Relaxed structures: Ni3Sn with Pb on 3 of 6 Sn sites

The cell and atoms relaxed within their starting symmetry. The learned potential PET-MAD chose the sites of any additives.

The crystal (Ni18Pb3Sn3), relaxed in r2SCAN:
{"group": "C2", "cell": {"a": 9.993, "b": 9.19, "c": 6.798, "beta": 96.5}, "sites": [["Ni", "2a", 0, 0.2423, 0], ["Ni", "2b", 0, 0.4272, 0.5], ["Ni", "4c", 0.0775, 0.6596, 0.6606], ["Ni", "4c", 0.0796, 0.0021, 0.1544], ["Ni", "4c", 0.0853, 0.5054, 0.1696], ["Ni", "4c", 0.0915, 0.1628, 0.6838], ["Ni", "4c", 0.1653, 0.7412, 0.3267], ["Ni", "4c", 0.1682, 0.9259, 0.8395], ["Ni", "4c", 0.2421, 0.5056, 0.4888], ["Ni", "4c", 0.2485, 0.1627, 0.9932], ["Pb", "2b", 0, 0.9174, 0.5], ["Pb", "4c", 0.1664, 0.2495, 0.3346], ["Sn", "2a", 0, 0.7504, 0], ["Sn", "4c", 0.1667, 0.4166, 0.8326]]}
